Relaxed point defects in Nb2N4Be3 (P63/mmc)

Each is one defect in a periodic cell, named by the atoms that it adds and removes. Nearby atoms may have rearranged, and its site needn't be the most stable one. Unless it was free, the lattice is the bulk crystal's, which may come from another functional.

Be in place of one Nb atom (Be37N48Nb23, charge -3), loosely relaxed in r2SCAN:
108
Lattice="8.8408 5.1042 0 0 10.2084 0 0 0 10.2628" pbc="T T T"
Be 1.569 0.906 0.549
Be 2.93 3.333 0.54
Be 4.502 6.028 0.545
Be 7.273 6.012 0.549
Be 0 8.383 0.537
Be 5.911 8.438 0.541
Be 4.339 11.133 0.545
Be 1.234 5.866 0.699
Be 7.607 10.97 0.699
N 0 1.655 1.095
N 2.946 1.712 1.121
N 1.592 4.249 1.053
N 4.383 4.297 1.097
N 7.421 4.312 1.088
N 2.998 6.767 1.119
N 5.893 6.816 1.124
N 1.423 9.414 1.089
N 4.459 9.402 1.098
N 7.249 9.353 1.056
N 5.842 11.873 1.119
N 8.839 11.968 1.113
Nb 0.003 0.003 2.55
Nb 1.411 2.607 2.532
Nb 2.935 5.133 2.538
Nb 1.513 7.656 2.537
Nb 7.43 7.708 2.532
Nb 5.907 10.241 2.539
Nb 7.327 12.759 2.537
Nb 4.449 2.588 2.553
Nb 5.902 5.066 2.553
Nb 4.39 7.692 2.551
Nb 2.944 10.174 2.553
Be 0.004 4.442 3.451
N 0.002 1.641 4.01
N 2.937 1.715 3.975
N 4.354 4.297 4.013
N 7.423 4.303 4.01
N -0.001 6.826 3.987
N 2.965 6.756 4.004
N 5.904 6.821 3.971
N 1.423 9.404 4.009
N 4.491 9.4 4.013
N 5.877 11.86 4.006
N 1.494 4.297 4.055
N 7.35 9.402 4.051
Be 1.557 0.909 4.547
Be 1.342 6.012 4.508
Be 4.501 6.016 4.548
Be 7.285 6.014 4.548
Be 0.001 8.382 4.549
Be 4.34 11.123 4.55
Be 7.5 11.116 4.506
Be 2.921 3.322 4.551
Be 5.918 8.426 4.552
Be 0.001 1.816 5.674
Be 1.4 4.229 5.713
Be 4.514 4.201 5.667
Be 7.282 4.206 5.664
Be 2.93 6.914 5.66
Be 1.562 9.31 5.663
Be 4.33 9.307 5.668
Be 7.445 9.333 5.71
Be 5.913 12.017 5.66
N 1.421 0.832 6.242
N 2.955 3.466 6.249
N 1.526 5.935 6.244
N 4.369 5.93 6.243
N 7.417 5.939 6.241
N 0 8.579 6.246
N 5.887 8.571 6.248
N 4.471 11.033 6.244
N 7.314 11.038 6.244
N 0.001 3.409 6.286
N 2.942 8.511 6.272
N 5.901 13.614 6.273
Nb 1.521 2.533 7.684
Nb 2.95 5.108 7.689
Nb 8.838 5.116 7.681
Nb 5.895 5.154 7.682
Nb 1.431 7.636 7.686
Nb 4.45 7.633 7.687
Nb 7.32 7.64 7.686
Nb 5.888 10.21 7.691
Nb 2.946 10.26 7.683
Nb 8.84 10.262 7.697
Nb 4.391 12.735 7.688
Nb 7.412 12.74 7.687
N 1.422 0.833 9.122
N 0.002 3.401 9.086
N 2.977 3.453 9.101
N 1.519 5.923 9.144
N 4.372 5.92 9.121
N 7.418 5.939 9.122
N 2.933 8.504 9.098
N 0.002 8.585 9.114
N 5.866 8.556 9.103
N 4.469 11.025 9.121
N 7.323 11.026 9.146
N 5.911 13.608 9.097
Be 0.002 1.82 9.698
Be 1.386 4.207 9.706
Be 4.53 4.2 9.704
Be 7.283 4.211 9.698
Be 2.865 6.901 9.743
Be 1.559 9.314 9.699
Be 4.313 9.304 9.705
Be 7.458 9.31 9.708
Be 5.977 12.005 9.743

Be in place of one Nb atom (Be37N48Nb23, charge +2, atomic moments summing to 0.8 μB), loosely relaxed in r2SCAN:
108
Lattice="8.8408 5.1042 0 0 10.2084 0 0 0 10.2628" pbc="T T T"
Be 1.606 0.927 0.515
Be 7.231 6.033 0.513
Be 0.001 8.355 0.512
Be 2.94 3.299 0.56
Be 1.377 6.019 0.561
Be 4.516 6.009 0.564
Be 5.899 8.398 0.565
Be 4.321 11.113 0.559
Be 7.458 11.118 0.563
N 1.516 4.281 1.15
N 8.828 6.683 1.145
N 2.943 6.761 1.149
N 1.359 9.416 1.141
N 4.463 9.389 1.149
N 2.934 1.701 1.18
N 4.37 4.289 1.152
N 7.469 4.317 1.152
N 5.914 6.792 1.195
N 7.319 9.386 1.151
N 5.896 11.861 1.154
N 8.834 11.935 1.193
Be 0.002 0.002 1.695
Nb 1.416 2.583 2.585
Nb 4.436 2.572 2.576
Nb 5.879 5.015 2.598
Nb 2.935 5.111 2.581
Nb 1.548 7.707 2.595
Nb 4.399 7.674 2.578
Nb 7.447 7.712 2.598
Nb 2.938 10.142 2.588
Nb 5.888 10.208 2.581
Nb 8.838 10.185 2.576
Nb 7.295 12.795 2.588
N 2.911 1.688 3.968
N 1.52 4.287 4.002
N 4.363 4.283 4
N 7.372 4.27 3.988
N 2.953 6.755 4.003
N 5.933 6.781 3.966
N 8.818 6.775 3.987
N 1.433 9.363 3.981
N 4.471 9.382 4.003
N 7.32 9.395 4.001
N 5.891 11.852 3.998
N 8.834 11.956 3.963
Be 1.438 0.837 4.51
Be 7.382 5.94 4.524
Be 8.826 13.64 4.519
Be 2.925 3.269 4.6
Be 1.358 6.043 4.601
Be 4.543 6.014 4.599
Be 5.907 8.371 4.598
Be 4.287 11.115 4.6
Be 7.475 11.144 4.6
Be 1.378 4.216 5.7
Be 4.498 4.196 5.703
Be 7.248 4.19 5.685
Be 2.955 6.908 5.702
Be 8.834 6.934 5.682
Be 1.572 9.296 5.682
Be 4.337 9.301 5.7
Be 7.458 9.319 5.702
Be 5.879 12.01 5.7
N 1.411 0.82 6.239
N 7.416 5.924 6.248
N 8.832 13.677 6.244
N 5.877 3.395 6.294
N 2.945 3.465 6.259
N 1.523 5.929 6.259
N 4.366 5.927 6.259
N 2.954 8.504 6.291
N 8.839 8.522 6.294
N 5.893 8.567 6.258
N 4.47 11.03 6.258
N 7.313 11.03 6.258
Nb 1.505 2.533 7.694
Nb 4.377 2.529 7.708
Nb 2.947 5.102 7.707
Nb 5.895 5.147 7.695
Nb 8.838 5.104 7.684
Nb 1.432 7.64 7.694
Nb 4.456 7.636 7.707
Nb 7.33 7.634 7.694
Nb 5.896 10.208 7.708
Nb 2.943 10.25 7.692
Nb 8.838 10.26 7.707
Nb 7.401 12.742 7.695
N 1.422 0.825 9.13
N 5.894 3.406 9.12
N 7.41 5.928 9.13
N 2.941 8.512 9.115
N 8.839 8.505 9.117
N 8.836 13.668 9.13
N 2.943 3.464 9.154
N 1.521 5.93 9.155
N 4.368 5.928 9.157
N 5.893 8.566 9.158
N 4.47 11.031 9.154
N 7.314 11.033 9.157
Be 1.378 4.202 9.707
Be 4.511 4.205 9.707
Be 7.277 4.205 9.704
Be 2.944 6.915 9.708
Be 8.837 6.908 9.702
Be 1.555 9.31 9.697
Be 4.326 9.307 9.709
Be 7.457 9.304 9.707
Be 5.894 12.019 9.708

Be in place of one Nb atom (Be37N48Nb23, charge -2, atomic moments summing to 0.8 μB), loosely relaxed in r2SCAN:
108
Lattice="8.8408 5.1042 0 0 10.2084 0 0 0 10.2628" pbc="T T T"
Be 1.572 0.911 0.544
Be 2.928 3.333 0.537
Be 4.506 6.025 0.538
Be 7.272 6.015 0.546
Be 0.003 8.391 0.533
Be 5.907 8.431 0.537
Be 4.335 11.131 0.539
Be 1.251 5.886 0.676
Be 7.594 10.986 0.651
N 0 1.658 1.096
N 2.954 1.715 1.123
N 1.59 4.253 1.058
N 4.381 4.295 1.104
N 7.422 4.31 1.099
N 2.985 6.762 1.119
N 5.889 6.814 1.125
N 1.423 9.414 1.094
N 4.457 9.401 1.107
N 7.238 9.364 1.064
N 5.874 11.854 1.13
N 8.829 11.965 1.14
Nb 0.006 0.01 2.55
Nb 1.417 2.606 2.528
Nb 2.926 5.134 2.538
Nb 1.513 7.655 2.539
Nb 7.426 7.704 2.529
Nb 5.89 10.208 2.537
Nb 7.359 12.797 2.54
Nb 4.452 2.59 2.553
Nb 5.889 5.068 2.552
Nb 4.386 7.685 2.552
Nb 2.939 10.178 2.553
Be 0.002 4.396 3.463
N 0.002 1.643 4.008
N 2.942 1.719 3.971
N 4.351 4.296 4.006
N 7.424 4.303 4
N 2.957 6.754 4.002
N 5.9 6.818 3.969
N 1.424 9.406 4.005
N 4.492 9.401 4.005
N 7.342 9.406 4.044
N 5.901 11.847 3.99
N 8.831 11.938 3.962
N 1.492 4.296 4.054
Be 1.34 6.022 4.515
Be 7.505 11.121 4.53
Be 1.559 0.915 4.552
Be 2.919 3.319 4.559
Be 4.505 6.016 4.557
Be 7.283 6.018 4.551
Be 0.004 8.398 4.557
Be 5.916 8.416 4.56
Be 4.335 11.123 4.555
Be 0.001 1.816 5.677
Be 1.402 4.229 5.719
Be 4.512 4.201 5.669
Be 7.278 4.208 5.665
Be 2.931 6.913 5.665
Be 1.567 9.314 5.667
Be 4.332 9.308 5.67
Be 7.44 9.331 5.713
Be 5.916 12.014 5.66
N 1.423 0.832 6.242
N 1.522 5.938 6.242
N 4.366 5.928 6.244
N 7.418 5.934 6.241
N 0.001 8.581 6.245
N 5.887 8.572 6.249
N 4.477 11.034 6.241
N 7.316 11.037 6.247
N -0.001 3.41 6.286
N 2.954 3.468 6.251
N 2.945 8.512 6.271
N 5.9 13.612 6.268
Nb 0.001 0.013 7.681
Nb 1.518 2.533 7.686
Nb 2.949 5.111 7.691
Nb 5.893 5.151 7.683
Nb 1.433 7.637 7.687
Nb 4.447 7.63 7.687
Nb 7.322 7.638 7.686
Nb 5.892 10.215 7.691
Nb 2.946 10.258 7.683
Nb 8.839 10.262 7.698
Nb 4.394 12.737 7.688
Nb 7.409 12.738 7.687
N 1.422 0.832 9.123
N -0.001 3.401 9.088
N 2.975 3.455 9.101
N 1.516 5.925 9.147
N 4.369 5.919 9.121
N 7.419 5.933 9.123
N 2.936 8.505 9.099
N 0.002 8.585 9.117
N 5.865 8.558 9.104
N 4.474 11.025 9.124
N 7.323 11.025 9.141
N 5.911 13.606 9.102
Be 0.001 1.819 9.696
Be 1.386 4.202 9.706
Be 4.528 4.198 9.701
Be 7.281 4.211 9.699
Be 2.874 6.901 9.735
Be 1.562 9.316 9.696
Be 4.315 9.304 9.702
Be 7.451 9.302 9.707
Be 5.972 12.002 9.738

Be in place of one N atom (Be37N47Nb24, charge +1, atomic moments summing to 1.7 μB), loosely relaxed in r2SCAN:
108
Lattice="8.8408 5.1042 0 0 10.2084 0 0 0 10.2628" pbc="T T T"
Be 2.985 3.257 0.535
Be 7.224 5.997 0.534
Be 1.365 6.058 0.534
Be 5.857 8.363 0.535
Be 8.838 8.509 0.539
Be 1.618 11.1 0.535
Be 7.474 11.163 0.536
Be 4.496 5.999 0.559
Be 0 8.42 0.559
Be 4.345 11.103 0.559
N 0 1.749 1.03
N 1.432 4.23 1.03
N 7.404 9.336 1.035
N 4.355 4.277 1.135
N 7.421 4.301 1.131
N 2.933 6.735 1.131
N 1.42 9.403 1.135
N 4.483 9.382 1.133
N 5.905 11.844 1.134
N 5.882 6.801 1.166
N 2.957 11.904 1.167
N 8.839 11.923 1.167
Nb 1.455 2.564 2.597
Nb 0.005 5.083 2.597
Nb 2.925 5.095 2.566
Nb 5.895 5.059 2.57
Nb 8.836 5.128 2.567
Nb 1.513 7.679 2.57
Nb 4.374 7.673 2.571
Nb 7.387 7.662 2.596
Nb 2.955 10.166 2.571
Nb 5.907 10.2 2.567
Nb 4.461 12.775 2.571
Nb 7.33 12.794 2.571
N 0.001 1.655 4.026
N 1.515 4.277 4.027
N 4.364 4.282 3.997
N 7.424 4.291 4
N 2.943 6.738 3.999
N -0.001 6.809 3.978
N 5.89 6.804 3.978
N 1.42 9.392 3.996
N 4.479 9.387 3.998
N 7.328 9.38 4.024
N 5.898 11.845 3.998
N 2.949 11.909 3.979
Be 1.564 0.908 4.6
Be 2.943 3.296 4.601
Be 1.378 6.006 4.602
Be 4.51 6.007 4.576
Be 7.275 6.012 4.602
Be 0 8.404 4.577
Be 5.898 8.401 4.6
Be 4.329 11.112 4.58
Be 7.461 11.108 4.599
Be -0.001 1.818 5.729
Be 1.373 4.196 5.729
Be 4.513 4.203 5.684
Be 2.949 6.907 5.688
Be 1.564 9.303 5.684
Be 4.331 9.306 5.687
Be 7.469 9.299 5.729
Be 5.894 12.014 5.687
Be 7.28 14.41 5.688
N 4.38 5.932 6.241
N -0.001 8.554 6.242
N 4.46 11.036 6.244
N 5.895 3.404 6.274
N 2.956 3.475 6.255
N 1.539 5.927 6.257
N 7.425 5.912 6.257
N 2.947 8.506 6.274
N 5.886 8.582 6.255
N 1.415 11.015 6.255
N 7.299 11.029 6.254
N 0.001 3.403 6.369
Nb 4.385 2.539 7.692
Nb 2.968 5.113 7.679
Nb 5.896 5.144 7.691
Nb 1.442 7.633 7.692
Nb 4.457 7.64 7.69
Nb 0.004 10.188 7.679
Nb 2.94 10.247 7.692
Nb 5.876 10.22 7.678
Nb 7.398 12.736 7.69
Nb 1.524 2.522 7.768
Nb -0.001 5.157 7.774
Nb 7.322 7.631 7.774
N 5.896 3.405 9.103
N 3.009 3.464 9.148
N 4.376 5.928 9.146
N 7.392 5.872 9.146
N 1.558 5.975 9.147
N 2.947 8.504 9.103
N 0.002 8.559 9.145
N 5.834 8.57 9.149
N 1.452 10.975 9.149
N 4.466 11.033 9.143
N 7.282 11.08 9.149
Be 0.002 1.575 9.57
Be 1.585 4.315 9.57
Be 7.255 9.423 9.574
Be 4.531 4.208 9.703
Be 2.961 6.921 9.7
Be 1.569 9.285 9.703
Be 4.312 9.311 9.701
Be 5.88 12.029 9.702
Be 7.275 14.393 9.7

Be in place of one N atom (Be37N47Nb24, charge +3), loosely relaxed in r2SCAN:
108
Lattice="8.8408 5.1042 0 0 10.2084 0 0 0 10.2628" pbc="T T T"
Be 3.002 3.241 0.524
Be 4.49 5.994 0.549
Be 7.204 5.99 0.524
Be 1.361 6.083 0.523
Be 5.845 8.348 0.526
Be 0.002 8.43 0.548
Be 1.64 11.093 0.525
Be 4.356 11.097 0.547
Be 7.481 11.183 0.526
Be -0.001 3.404 0.605
N 0.002 1.752 1.009
N 1.431 4.227 1.007
N 7.409 9.335 1.01
N 4.35 4.272 1.114
N 7.42 4.307 1.111
N 2.927 6.734 1.112
N 1.424 9.41 1.113
N 4.491 9.377 1.112
N 5.913 11.84 1.114
N 0 6.828 1.153
N 5.875 6.796 1.154
N 2.967 11.898 1.151
Nb 0.001 0.022 2.549
Nb 2.922 5.09 2.549
Nb 1.464 2.562 2.583
Nb 0.006 5.089 2.584
Nb 5.891 5.056 2.557
Nb 1.511 7.685 2.557
Nb 4.375 7.674 2.557
Nb 7.381 7.664 2.584
Nb 2.964 10.165 2.557
Nb 5.912 10.195 2.55
Nb 4.464 12.771 2.557
Nb 7.334 12.796 2.557
N 0.002 1.653 4.002
N 1.517 4.276 4.004
N 4.36 4.278 3.984
N 7.426 4.296 3.988
N 2.94 6.735 3.986
N 0.002 6.813 3.964
N 5.888 6.801 3.964
N 1.423 9.398 3.985
N 4.487 9.383 3.988
N 7.329 9.381 4.002
N 5.905 11.841 3.986
N 2.955 11.906 3.967
Be 2.949 3.296 4.575
Be 1.382 6.01 4.577
Be 4.506 6.003 4.558
Be 7.273 6.008 4.577
Be 0.003 8.409 4.559
Be 5.894 8.399 4.577
Be 1.567 11.111 4.575
Be 4.338 11.108 4.562
Be 7.462 11.114 4.576
Be 0.001 1.828 5.681
Be 1.365 4.19 5.682
Be 4.524 4.199 5.661
Be 2.955 6.917 5.664
Be 1.574 9.296 5.661
Be 4.321 9.305 5.665
Be 7.481 9.293 5.68
Be 5.891 12.024 5.663
Be 7.276 14.401 5.665
N 1.422 0.833 6.248
N 2.938 3.456 6.249
N 4.373 5.926 6.234
N 0.002 8.564 6.235
N 4.471 11.031 6.238
N 7.327 11.022 6.249
N 0.002 3.402 6.328
N 5.897 3.404 6.265
N 1.516 5.917 6.251
N 7.421 5.939 6.251
N 2.949 8.505 6.266
N 5.908 8.563 6.25
Nb 1.527 2.521 7.709
Nb 4.39 2.538 7.679
Nb 2.961 5.109 7.66
Nb 5.894 5.143 7.677
Nb 1.443 7.638 7.676
Nb 4.457 7.637 7.674
Nb 7.32 7.632 7.715
Nb 0 10.199 7.66
Nb 2.945 10.245 7.678
Nb 5.888 10.214 7.66
Nb 8.839 10.265 7.715
Nb 7.401 12.742 7.675
N 2.987 3.45 9.119
N 5.898 3.405 9.082
N 4.37 5.924 9.124
N 7.393 5.9 9.119
N 1.536 5.962 9.118
N 2.95 8.504 9.081
N 0.002 8.568 9.122
N 5.859 8.556 9.121
N 1.453 11.002 9.12
N 4.478 11.027 9.118
N 7.308 11.067 9.122
Be 0.004 1.518 9.591
Be 1.637 4.344 9.592
Be 7.212 9.449 9.591
Be 4.54 4.21 9.693
Be 2.968 6.927 9.691
Be 1.574 9.278 9.692
Be 4.307 9.309 9.69
Be 5.879 12.035 9.692
Be 7.273 14.386 9.69

Be in place of one N atom (Be37N47Nb24, charge -1), loosely relaxed in r2SCAN:
108
Lattice="8.8408 5.1042 0 0 10.2084 0 0 0 10.2628" pbc="T T T"
Be 2.96 3.279 0.542
Be 1.373 6.024 0.541
Be 7.258 6.008 0.541
Be 0.002 8.402 0.55
Be 5.885 8.385 0.541
Be 1.587 11.111 0.542
Be 4.33 11.113 0.549
Be 7.469 11.131 0.542
Be 4.513 6.007 0.55
N 0 1.639 1.069
N 1.529 4.287 1.068
N 4.384 4.29 1.129
N 0 6.808 1.146
N 2.959 6.752 1.127
N 5.893 6.806 1.145
N 1.424 9.373 1.129
N 4.46 9.394 1.127
N 7.315 9.389 1.072
N 2.948 11.909 1.148
N 5.883 11.86 1.127
N 7.42 14.479 1.126
Nb 1.436 2.575 2.548
Nb 0.004 5.061 2.547
Nb 7.408 7.677 2.547
Nb 4.454 2.574 2.564
Nb 2.949 5.106 2.56
Nb 5.904 5.064 2.562
Nb 1.513 7.671 2.563
Nb 4.386 7.68 2.563
Nb 0.003 10.209 2.56
Nb 2.945 10.169 2.564
Nb 5.893 10.21 2.559
Nb 7.33 12.779 2.564
N 0.002 1.653 4.013
N 2.938 1.707 3.967
N 1.519 4.278 4.014
N 4.375 4.285 3.993
N 2.954 6.745 3.995
N 0.001 6.794 3.967
N 5.906 6.812 3.966
N 1.424 9.382 3.994
N 4.471 9.391 3.995
N 7.327 9.382 4.012
N 5.891 11.851 3.994
N 7.425 14.488 3.994
Be 1.554 0.922 4.585
Be 2.926 3.299 4.586
Be 1.373 5.988 4.587
Be 4.524 6.014 4.564
Be 7.29 6.027 4.586
Be 0.002 8.389 4.565
Be 5.918 8.404 4.584
Be 4.319 11.118 4.568
Be 7.469 11.091 4.583
Be 0.001 1.812 5.742
Be 1.38 4.199 5.742
Be 4.511 4.201 5.671
Be 7.283 4.206 5.674
Be 2.947 6.904 5.674
Be 1.566 9.307 5.672
Be 4.339 9.302 5.674
Be 7.464 9.302 5.742
Be 5.902 12.01 5.674
N 2.964 3.482 6.246
N 1.551 5.929 6.246
N 4.393 5.938 6.226
N 7.43 5.902 6.245
N 0.002 8.54 6.227
N 5.88 8.588 6.244
N 1.415 11.006 6.246
N 4.451 11.043 6.229
N 7.291 11.032 6.243
N 2.95 8.505 6.264
N 5.898 13.612 6.264
N 0.002 3.403 6.379
Nb 4.385 2.541 7.679
Nb 2.986 5.122 7.669
Nb 5.904 5.146 7.681
Nb 1.446 7.629 7.681
Nb 4.46 7.641 7.68
Nb 0.004 10.168 7.668
Nb 2.939 10.245 7.68
Nb 5.861 10.229 7.666
Nb 7.4 12.732 7.679
Nb 1.509 2.531 7.818
Nb 7.338 7.639 7.819
Nb 8.839 10.246 7.822
N 5.898 3.404 9.089
N 3.053 3.484 9.142
N 7.39 5.827 9.141
N 4.392 5.936 9.134
N 1.598 6.001 9.142
N 0.003 8.543 9.134
N 2.949 8.505 9.089
N 5.795 8.59 9.142
N 1.456 10.928 9.143
N 4.453 11.041 9.133
N 7.246 11.105 9.143
Be 0.004 3.401 9.513
Be 0.002 1.486 9.601
Be 1.662 4.36 9.6
Be 7.183 9.466 9.602
Be 4.541 4.205 9.704
Be 2.965 6.931 9.702
Be 1.576 9.279 9.704
Be 4.305 9.31 9.701
Be 5.878 12.037 9.702
Be 7.269 14.386 9.701

Be in place of one N atom (Be37N47Nb24, charge -3), loosely relaxed in r2SCAN:
108
Lattice="8.8408 5.1042 0 0 10.2084 0 0 0 10.2628" pbc="T T T"
Be 1.61 0.968 0.533
Be 7.236 6.078 0.529
Be 2.945 3.291 0.575
Be 1.379 5.992 0.564
Be 4.489 6.001 0.574
Be 5.9 8.393 0.573
Be 4.351 11.106 0.569
Be 7.459 11.096 0.567
Be 8.839 13.531 0.567
Be 0.002 1.894 1.147
N 1.542 4.311 1.111
N 4.374 4.291 1.118
N 2.938 6.748 1.108
N 1.426 9.377 1.105
N 4.47 9.391 1.113
N 7.302 9.415 1.117
N 5.901 11.851 1.107
N 8.838 11.909 1.146
N 7.416 14.486 1.1
N 5.827 6.816 1.155
N 3.015 11.921 1.156
Nb 8.838 5.124 2.541
Nb 1.478 2.606 2.603
Nb 0.003 5.056 2.581
Nb 2.949 5.114 2.571
Nb 5.917 5.067 2.568
Nb 1.506 7.672 2.567
Nb 4.368 7.683 2.579
Nb 7.37 7.703 2.602
Nb 2.936 10.169 2.571
Nb 5.885 10.217 2.574
Nb 4.477 12.785 2.579
Nb 7.327 12.781 2.568
N 0.002 1.646 4.028
N 4.376 4.286 4.024
N 2.942 6.75 4.025
N 0 6.81 3.989
N 5.859 6.781 4.02
N 1.429 9.373 4.023
N 4.469 9.389 4.026
N 2.98 11.884 4.025
N 5.9 11.851 4.028
N 7.416 14.478 4.029
N 1.531 4.33 4.055
N 7.315 9.434 4.051
Be 0 8.432 4.543
Be 2.933 3.29 4.558
Be 1.377 6.005 4.578
Be 4.506 5.985 4.573
Be 7.289 5.993 4.552
Be 5.911 8.393 4.556
Be 1.552 11.099 4.55
Be 4.331 11.095 4.577
Be 7.461 11.11 4.574
Be 0.002 1.807 5.669
Be 1.388 4.208 5.693
Be 4.504 4.183 5.682
Be 2.949 6.902 5.687
Be 1.579 9.288 5.671
Be 4.346 9.287 5.684
Be 7.457 9.311 5.689
Be 5.893 12.002 5.69
Be 7.267 14.393 5.675
N 7.414 5.914 6.243
N 0.002 8.549 6.247
N 1.427 11.016 6.243
N 0.002 3.4 6.281
N 2.95 3.457 6.255
N 1.524 5.933 6.268
N 4.357 5.913 6.26
N 2.959 8.492 6.284
N 5.894 8.56 6.254
N 4.485 11.019 6.263
N 7.318 11.036 6.267
N 5.886 13.595 6.285
Nb 1.511 2.517 7.683
Nb 2.944 5.096 7.703
Nb 5.885 5.132 7.677
Nb 1.439 7.632 7.698
Nb 4.463 7.62 7.7
Nb 7.332 7.626 7.682
Nb 0.002 10.193 7.672
Nb 2.953 10.238 7.677
Nb 5.905 10.198 7.705
Nb 8.839 10.243 7.695
Nb 4.378 12.728 7.698
Nb 7.404 12.729 7.698
N 0.003 3.38 9.091
N 2.942 3.448 9.142
N 1.518 5.922 9.135
N 4.366 5.912 9.142
N 7.384 5.893 9.085
N 2.954 8.5 9.105
N 0.001 8.564 9.13
N 5.907 8.551 9.143
N 1.46 10.993 9.09
N 4.477 11.017 9.14
N 7.325 11.023 9.138
N 5.89 13.604 9.104
Be 0.001 1.681 9.548
Be 1.371 4.164 9.726
Be 4.513 4.198 9.716
Be 7.265 4.212 9.715
Be 2.941 6.907 9.711
Be 1.58 9.315 9.719
Be 4.333 9.301 9.714
Be 7.476 9.264 9.732
Be 5.902 12.009 9.71

Be in place of one N atom (Be37N47Nb24, charge +2, atomic moments summing to 0.8 μB), loosely relaxed in r2SCAN:
108
Lattice="8.8408 5.1042 0 0 10.2084 0 0 0 10.2628" pbc="T T T"
Be 3.001 3.245 0.52
Be 4.495 5.996 0.545
Be 7.222 6.002 0.517
Be 1.359 6.061 0.517
Be 0.002 8.424 0.544
Be 5.849 8.361 0.526
Be 1.637 11.09 0.522
Be 4.351 11.1 0.545
Be 7.471 11.175 0.527
Be 8.835 8.511 0.573
N 0.004 1.753 1.008
N 1.43 4.225 1.007
N 7.401 9.339 1.022
N 4.357 4.274 1.115
N 7.424 4.307 1.111
N 2.929 6.732 1.112
N 5.88 6.801 1.149
N 1.424 9.404 1.116
N 4.486 9.38 1.116
N 5.908 11.844 1.117
N 2.964 11.9 1.152
N 8.838 11.926 1.151
Nb 0.002 0.024 2.549
Nb 2.93 5.09 2.547
Nb 1.46 2.559 2.581
Nb 0 5.087 2.582
Nb 5.893 5.062 2.554
Nb 1.508 7.683 2.554
Nb 4.379 7.67 2.555
Nb 7.384 7.664 2.583
Nb 2.958 10.167 2.557
Nb 5.91 10.199 2.553
Nb 4.462 12.773 2.557
Nb 7.334 12.795 2.556
N 0.002 1.655 4.005
N 1.516 4.277 4.005
N 4.366 4.282 3.981
N 7.426 4.296 3.985
N 2.941 6.735 3.984
N 0.001 6.812 3.963
N 5.89 6.802 3.964
N 1.422 9.392 3.981
N 4.482 9.383 3.986
N 7.326 9.382 4.004
N 5.903 11.845 3.985
N 2.952 11.908 3.964
Be 1.566 0.904 4.578
Be 2.947 3.298 4.579
Be 1.379 6.007 4.582
Be 4.508 6.005 4.56
Be 7.276 6.012 4.583
Be 0.001 8.407 4.561
Be 5.893 8.399 4.578
Be 4.332 11.111 4.562
Be 7.461 11.114 4.577
Be 1.369 4.197 5.698
Be 4.519 4.203 5.666
Be 2.95 6.907 5.669
Be 8.837 6.927 5.698
Be 1.569 9.298 5.665
Be 4.323 9.302 5.666
Be 7.476 9.293 5.689
Be 5.893 12.025 5.665
Be 7.281 14.411 5.67
N 2.957 3.475 6.239
N 1.528 5.917 6.246
N 4.378 5.93 6.234
N 7.428 5.931 6.248
N 0.001 8.558 6.234
N 5.901 8.562 6.245
N 1.419 11.015 6.238
N 4.467 11.033 6.227
N 7.321 11.029 6.243
N 0 3.404 6.338
N 5.9 3.409 6.263
N 2.948 8.499 6.263
Nb 1.544 2.505 7.718
Nb 4.392 2.536 7.674
Nb 2.964 5.106 7.661
Nb 5.902 5.155 7.677
Nb 1.436 7.623 7.676
Nb 4.459 7.638 7.677
Nb 7.316 7.665 7.742
Nb 0.014 10.195 7.661
Nb 2.946 10.24 7.674
Nb 5.88 10.222 7.659
Nb 8.803 10.26 7.739
Nb 7.401 12.736 7.676
N 5.902 3.41 9.083
N 3.013 3.453 9.126
N 4.373 5.925 9.126
N 7.404 5.906 9.123
N 1.534 5.953 9.124
N 2.947 8.497 9.083
N 0.003 8.563 9.124
N 5.845 8.571 9.13
N 1.464 10.974 9.127
N 4.47 11.031 9.124
N 7.285 11.076 9.13
Be 0.034 1.551 9.568
Be 1.618 4.305 9.568
Be 7.231 9.443 9.581
Be 4.539 4.209 9.687
Be 2.962 6.917 9.687
Be 1.574 9.278 9.688
Be 4.306 9.31 9.688
Be 5.877 12.035 9.689
Be 7.279 14.396 9.686
